Relaxed crystal structures

Mg16Hf15CrB64 (P6/mmm), relaxed in r2SCAN:
{"group": "P6/mmm", "cell": {"a": 12.407, "c": 7.027}, "sites": [["Mg", "1a", 0, 0, 0], ["Mg", "6j", 0.2498, 0, 0], ["Mg", "3f", 0.5, 0, 0], ["Mg", "6l", 0.2497, 0.4994, 0], ["Cr", "1b", 0, 0, 0.5], ["Hf", "6k", 0.2487, 0, 0.5], ["Hf", "3g", 0.5, 0, 0.5], ["Hf", "6m", 0.2496, 0.4992, 0.5], ["B", "12o", 0.0817, 0.1634, 0.2554], ["B", "12o", 0.1662, 0.3324, 0.2547], ["B", "4h", "1/3", "2/3", 0.2531], ["B", "12o", 0.4166, 0.8332, 0.2535], ["B", "24r", 0.4161, 0.0831, 0.2546]]}

Mg16Hf15CrB64 (P6/mmm), no spin, relaxed in r2SCAN:
{"group": "P6/mmm", "cell": {"a": 12.397, "c": 7.029}, "sites": [["Mg", "1a", 0, 0, 0], ["Mg", "6j", 0.2493, 0, 0], ["Mg", "3f", 0.5, 0, 0], ["Mg", "6l", 0.2497, 0.4994, 0], ["Cr", "1b", 0, 0, 0.5], ["Hf", "6k", 0.2477, 0, 0.5], ["Hf", "3g", 0.5, 0, 0.5], ["Hf", "6m", 0.2496, 0.4992, 0.5], ["B", "12o", 0.0812, 0.1624, 0.2556], ["B", "12o", 0.1661, 0.3322, 0.2553], ["B", "4h", "1/3", "2/3", 0.2533], ["B", "12o", 0.4167, 0.8334, 0.2535], ["B", "24r", 0.4161, 0.083, 0.2545]]}

Mg16Hf15ReB64 (P6/mmm), relaxed in r2SCAN:
{"group": "P6/mmm", "cell": {"a": 12.389, "c": 7.047}, "sites": [["Mg", "1a", 0, 0, 0], ["Mg", "6j", 0.2501, 0, 0], ["Mg", "3f", 0.5, 0, 0], ["Mg", "6l", 0.2498, 0.4996, 0], ["Re", "1b", 0, 0, 0.5], ["Hf", "6k", 0.2482, 0, 0.5], ["Hf", "3g", 0.5, 0, 0.5], ["Hf", "6m", 0.2496, 0.4992, 0.5], ["B", "12o", 0.0815, 0.163, 0.253], ["B", "12o", 0.1662, 0.3324, 0.2554], ["B", "4h", "1/3", "2/3", 0.2531], ["B", "12o", 0.4167, 0.8334, 0.2533], ["B", "24r", 0.4162, 0.0831, 0.2545]]}

LaMg15Hf15VB64 (P6/mmm), relaxed in r2SCAN:
{"group": "P6/mmm", "cell": {"a": 12.439, "c": 7.129}, "sites": [["La", "1a", 0, 0, 0], ["Mg", "6j", 0.2537, 0, 0], ["Mg", "3f", 0.5, 0, 0], ["Mg", "6l", 0.2501, 0.5002, 0], ["V", "1b", 0, 0, 0.5], ["Hf", "6k", 0.2518, 0, 0.5], ["Hf", "3g", 0.5, 0, 0.5], ["Hf", "6m", 0.2506, 0.5012, 0.5], ["B", "12o", 0.0837, 0.1674, 0.2694], ["B", "12o", 0.1669, 0.3338, 0.2595], ["B", "4h", "1/3", "2/3", 0.2538], ["B", "12o", 0.4166, 0.8332, 0.2538], ["B", "24r", 0.4169, 0.0836, 0.255]]}

Mg16Hf15CoB64 (P6/mmm), relaxed in r2SCAN:
{"group": "P6/mmm", "cell": {"a": 12.406, "c": 7.034}, "sites": [["Mg", "1a", 0, 0, 0], ["Mg", "6j", 0.2499, 0, 0], ["Mg", "3f", 0.5, 0, 0], ["Mg", "6l", 0.2499, 0.4998, 0], ["Co", "1b", 0, 0, 0.5], ["Hf", "6k", 0.2479, 0, 0.5], ["Hf", "3g", 0.5, 0, 0.5], ["Hf", "6m", 0.2494, 0.4988, 0.5], ["B", "12o", 0.082, 0.164, 0.2523], ["B", "12o", 0.1661, 0.3322, 0.2539], ["B", "4h", "1/3", "2/3", 0.2537], ["B", "12o", 0.4166, 0.8332, 0.2541], ["B", "24r", 0.4161, 0.0831, 0.255]]}

Mg15Hf15VRuB64 (P6/mmm), relaxed in r2SCAN:
{"group": "P6/mmm", "cell": {"a": 12.391, "c": 6.992}, "sites": [["Ru", "1a", 0, 0, 0], ["Mg", "6j", 0.248, 0, 0], ["Mg", "3f", 0.5, 0, 0], ["Mg", "6l", 0.2495, 0.499, 0], ["V", "1b", 0, 0, 0.5], ["Hf", "6k", 0.2472, 0, 0.5], ["Hf", "3g", 0.5, 0, 0.5], ["Hf", "6m", 0.2491, 0.4982, 0.5], ["B", "12o", 0.0813, 0.1626, 0.2519], ["B", "12o", 0.1661, 0.3322, 0.252], ["B", "4h", "1/3", "2/3", 0.2535], ["B", "12o", 0.4166, 0.8332, 0.2536], ["B", "24r", 0.4159, 0.0829, 0.2535]]}

NaMg15Hf15VB64 (P6/mmm), relaxed in r2SCAN:
{"group": "P6/mmm", "cell": {"a": 12.415, "c": 7.049}, "sites": [["Na", "1a", 0, 0, 0], ["Mg", "6j", 0.2472, 0, 0], ["Mg", "3f", 0.5, 0, 0], ["Mg", "6l", 0.2496, 0.4992, 0], ["V", "1b", 0, 0, 0.5], ["Hf", "6k", 0.2492, 0, 0.5], ["Hf", "3g", 0.5, 0, 0.5], ["Hf", "6m", 0.25, 0.5, 0.5], ["B", "12o", 0.082, 0.164, 0.2613], ["B", "12o", 0.1662, 0.3324, 0.2568], ["B", "4h", "1/3", "2/3", 0.2537], ["B", "12o", 0.4167, 0.8334, 0.2535], ["B", "24r", 0.4162, 0.0831, 0.2545]]}

NaMg15Hf15CrB64 (P6/mmm), relaxed in r2SCAN:
{"group": "P6/mmm", "cell": {"a": 12.413, "c": 7.049}, "sites": [["Na", "1a", 0, 0, 0], ["Mg", "6j", 0.2475, 0, 0], ["Mg", "3f", 0.5, 0, 0], ["Mg", "6l", 0.2496, 0.4992, 0], ["Cr", "1b", 0, 0, 0.5], ["Hf", "6k", 0.2495, 0, 0.5], ["Hf", "3g", 0.5, 0, 0.5], ["Hf", "6m", 0.2499, 0.4998, 0.5], ["B", "12o", 0.0818, 0.1636, 0.2604], ["B", "12o", 0.1662, 0.3324, 0.2566], ["B", "4h", "1/3", "2/3", 0.2533], ["B", "12o", 0.4167, 0.8334, 0.2534], ["B", "24r", 0.4162, 0.0831, 0.2549]]}

NaMg11Hf11TiB48 (P6/mmm), relaxed in r2SCAN:
{"group": "P6/mmm", "cell": {"a": 10.763, "c": 7.048}, "sites": [["Na", "1a", 0, 0, 0], ["Mg", "6l", 0.165, 0.33, 0], ["Mg", "3f", 0.5, 0, 0], ["Mg", "2c", "1/3", "2/3", 0], ["Ti", "1b", 0, 0, 0.5], ["Hf", "6m", 0.1666, 0.3332, 0.5], ["Hf", "3g", 0.5, 0, 0.5], ["Hf", "2d", "1/3", "2/3", 0.5], ["B", "12n", 0.1652, 0, 0.2618], ["B", "12n", 0.3327, 0, 0.256], ["B", "24r", 0.4998, 0.1666, 0.2542]]}

NaMg11Hf11TiB48 (P6/mmm), relaxed in PBEsol:
{"group": "P6/mmm", "cell": {"a": 10.731, "c": 7.011}, "sites": [["Na", "1a", 0, 0, 0], ["Mg", "6l", 0.165, 0.33, 0], ["Mg", "3f", 0.5, 0, 0], ["Mg", "2c", "1/3", "2/3", 0], ["Ti", "1b", 0, 0, 0.5], ["Hf", "6m", 0.1667, 0.3334, 0.5], ["Hf", "3g", 0.5, 0, 0.5], ["Hf", "2d", "1/3", "2/3", 0.5], ["B", "12n", 0.1652, 0, 0.2632], ["B", "12n", 0.3327, 0, 0.2572], ["B", "24r", 0.4998, 0.1665, 0.2553]]}

Mg12Hf11CrB47C (Cm), relaxed in PBEsol:
{"group": "Cm", "cell": {"a": 10.66, "b": 18.455, "c": 7.009, "beta": 90.06}, "sites": [["Mg", "2a", -0.002, 0, -0.0011], ["Mg", "4b", 0.0001, 0.1661, 0.0008], ["Mg", "4b", 0, 0.3331, 0.0005], ["Mg", "2a", 0, 0.5, 0], ["Mg", "4b", 0.2506, 0.084, -0.0027], ["Mg", "4b", 0.25, 0.2502, 0.0004], ["Mg", "4b", 0.2499, 0.4168, 0.0005], ["Cr", "2a", -0.003, 0, 0.5094], ["Hf", "4b", -0.0001, 0.1649, 0.5016], ["Hf", "4b", -0.0003, 0.3332, 0.4997], ["Hf", "2a", -0.0012, 0.5, 0.4999], ["Hf", "4b", 0.2475, 0.0824, 0.5048], ["Hf", "4b", 0.25, 0.2499, 0.4997], ["Hf", "4b", 0.2515, 0.4174, 0.5005], ["C", "2a", 0.1649, 0, 0.2598], ["B", "4b", 0.1663, 0.1643, 0.2562], ["B", "4b", 0.1668, 0.3335, 0.2548], ["B", "2a", 0.167, 0.5, 0.256], ["B", "2a", 0.8366, 0, 0.2587], ["B", "4b", 0.8348, 0.1655, 0.256], ["B", "4b", 0.8325, 0.3337, 0.256], ["B", "2a", 0.8257, 0.5, 0.2549], ["B", "4b", 0.0845, 0.0776, 0.2613], ["B", "4b", 0.0831, 0.2488, 0.2552], ["B", "4b", 0.0821, 0.417, 0.255], ["B", "4b", 0.9204, 0.08, 0.2594], ["B", "4b", 0.9166, 0.2495, 0.2557], ["B", "4b", 0.9133, 0.417, 0.2556], ["B", "2a", 0.1629, 0, 0.7489], ["B", "4b", 0.1662, 0.1664, 0.7451], ["B", "4b", 0.1668, 0.3334, 0.7448], ["B", "2a", 0.167, 0.5, 0.7439], ["B", "2a", 0.8366, 0, 0.7443], ["B", "4b", 0.8335, 0.1662, 0.7441], ["B", "4b", 0.8332, 0.3332, 0.7458], ["B", "2a", 0.8327, 0.5, 0.7473], ["B", "4b", 0.0811, 0.0816, 0.7471], ["B", "4b", 0.0832, 0.2498, 0.7451], ["B", "4b", 0.0835, 0.4167, 0.7449], ["B", "4b", 0.918, 0.0816, 0.745], ["B", "4b", 0.9167, 0.2496, 0.7453], ["B", "4b", 0.9166, 0.4166, 0.7461]]}

Mg11Hf11TiAgB48 (P6/mmm), relaxed in PBEsol:
{"group": "P6/mmm", "cell": {"a": 10.725, "c": 7.002}, "sites": [["Ag", "1a", 0, 0, 0], ["Mg", "6l", 0.1655, 0.331, 0], ["Mg", "3f", 0.5, 0, 0], ["Mg", "2c", "1/3", "2/3", 0], ["Ti", "1b", 0, 0, 0.5], ["Hf", "6m", 0.1666, 0.3332, 0.5], ["Hf", "3g", 0.5, 0, 0.5], ["Hf", "2d", "1/3", "2/3", 0.5], ["B", "12n", 0.1658, 0, 0.2634], ["B", "12n", 0.3327, 0, 0.2553], ["B", "24r", 0.4998, 0.1668, 0.2551]]}

UMg15Hf15VB64 (P6/mmm), relaxed in PBEsol:
{"group": "P6/mmm", "cell": {"a": 12.383, "c": 7.039}, "sites": [["U", "1a", 0, 0, 0], ["Mg", "6j", 0.252, 0, 0], ["Mg", "3f", 0.5, 0, 0], ["Mg", "6l", 0.25, 0.5, 0], ["V", "1b", 0, 0, 0.5], ["Hf", "6k", 0.2502, 0, 0.5], ["Hf", "3g", 0.5, 0, 0.5], ["Hf", "6m", 0.2502, 0.5004, 0.5], ["B", "12o", 0.0829, 0.1658, 0.2596], ["B", "12o", 0.1669, 0.3338, 0.259], ["B", "4h", "1/3", "2/3", 0.2548], ["B", "12o", 0.4165, 0.833, 0.2546], ["B", "24r", 0.4166, 0.0836, 0.2554]]}

NaMg15Hf15MoB64 (P6/mmm), relaxed in PBEsol:
{"group": "P6/mmm", "cell": {"a": 12.373, "c": 7.025}, "sites": [["Na", "1a", 0, 0, 0], ["Mg", "6j", 0.2474, 0, 0], ["Mg", "3f", 0.5, 0, 0], ["Mg", "6l", 0.2496, 0.4992, 0], ["Mo", "1b", 0, 0, 0.5], ["Hf", "6k", 0.249, 0, 0.5], ["Hf", "3g", 0.5, 0, 0.5], ["Hf", "6m", 0.25, 0.5, 0.5], ["B", "12o", 0.0822, 0.1644, 0.2594], ["B", "12o", 0.1663, 0.3326, 0.2582], ["B", "4h", "1/3", "2/3", 0.255], ["B", "12o", 0.4167, 0.8334, 0.2548], ["B", "24r", 0.4162, 0.0831, 0.2558]]}

NaMg6Hf6VB28 (P6/m), relaxed in r2SCAN:
{"group": "P6/m", "cell": {"a": 8.193, "c": 7.061}, "sites": [["Na", "1a", 0, 0, 0], ["Mg", "6j", 0.4252, 0.1417, 0], ["V", "1b", 0, 0, 0.5], ["Hf", "6k", 0.4269, 0.1422, 0.5], ["B", "12l", 0.2346, 0.1879, 0.261], ["B", "12l", 0.4756, 0.3805, 0.2571], ["B", "4h", "1/3", "2/3", 0.2558]]}

Mg12Hf11CrB47C (Cm), relaxed in r2SCAN:
{"group": "Cm", "cell": {"a": 10.701, "b": 18.519, "c": 7.05, "beta": 90.06}, "sites": [["Mg", "2a", -0.002, 0, -0.0011], ["Mg", "4b", -0.0002, 0.1663, 0.0006], ["Mg", "4b", -0.0003, 0.3332, 0.0002], ["Mg", "2a", -0.0001, 0.5, -0.0002], ["Mg", "4b", 0.2505, 0.084, -0.0032], ["Mg", "4b", 0.2497, 0.2502, 0.0002], ["Mg", "4b", 0.249, 0.4166, 0.0005], ["Cr", "2a", -0.0051, 0, 0.5115], ["Hf", "4b", -0.0004, 0.1652, 0.5014], ["Hf", "4b", -0.0007, 0.3333, 0.4995], ["Hf", "2a", -0.0013, 0.5, 0.5002], ["Hf", "4b", 0.2477, 0.0826, 0.504], ["Hf", "4b", 0.2496, 0.2499, 0.4996], ["Hf", "4b", 0.2504, 0.4172, 0.5004], ["C", "2a", 0.167, 0, 0.2536], ["B", "4b", 0.1663, 0.1644, 0.254], ["B", "4b", 0.1665, 0.3335, 0.2538], ["B", "2a", 0.1667, 0.5, 0.2546], ["B", "2a", 0.8357, 0, 0.2566], ["B", "4b", 0.8346, 0.1656, 0.2542], ["B", "4b", 0.8323, 0.3337, 0.2546], ["B", "2a", 0.8259, 0.5, 0.2519], ["B", "4b", 0.0849, 0.0779, 0.2586], ["B", "4b", 0.0827, 0.2489, 0.2539], ["B", "4b", 0.082, 0.417, 0.2539], ["B", "4b", 0.9198, 0.0803, 0.2567], ["B", "4b", 0.9164, 0.2496, 0.2545], ["B", "4b", 0.9131, 0.4169, 0.2539], ["B", "2a", 0.1632, 0, 0.7502], ["B", "4b", 0.1658, 0.1664, 0.7463], ["B", "4b", 0.1663, 0.3334, 0.7458], ["B", "2a", 0.1664, 0.5, 0.7461], ["B", "2a", 0.8345, 0, 0.7481], ["B", "4b", 0.833, 0.1663, 0.7456], ["B", "4b", 0.8329, 0.3332, 0.7464], ["B", "2a", 0.8323, 0.5, 0.7484], ["B", "4b", 0.0811, 0.0819, 0.7494], ["B", "4b", 0.0828, 0.2498, 0.7458], ["B", "4b", 0.0829, 0.4166, 0.7458], ["B", "4b", 0.917, 0.0819, 0.7476], ["B", "4b", 0.9164, 0.2496, 0.746], ["B", "4b", 0.9161, 0.4165, 0.7468]]}
